Relaxed crystal structures

SrCaH4 (Pnma), relaxed in r2SCAN:
{"group": "Pnma", "cell": {"a": 6.11, "b": 3.72, "c": 14.054}, "sites": [["Sr", "4c", 0.2366, 0.25, 0.0688], ["Ca", "4c", 0.2668, 0.25, 0.8104], ["H", "4c", 0.0169, 0.25, 0.9241], ["H", "4c", 0.0301, 0.25, 0.2274], ["H", "4c", 0.1271, 0.25, 0.6612], ["H", "4c", 0.156, 0.25, 0.4315]]}
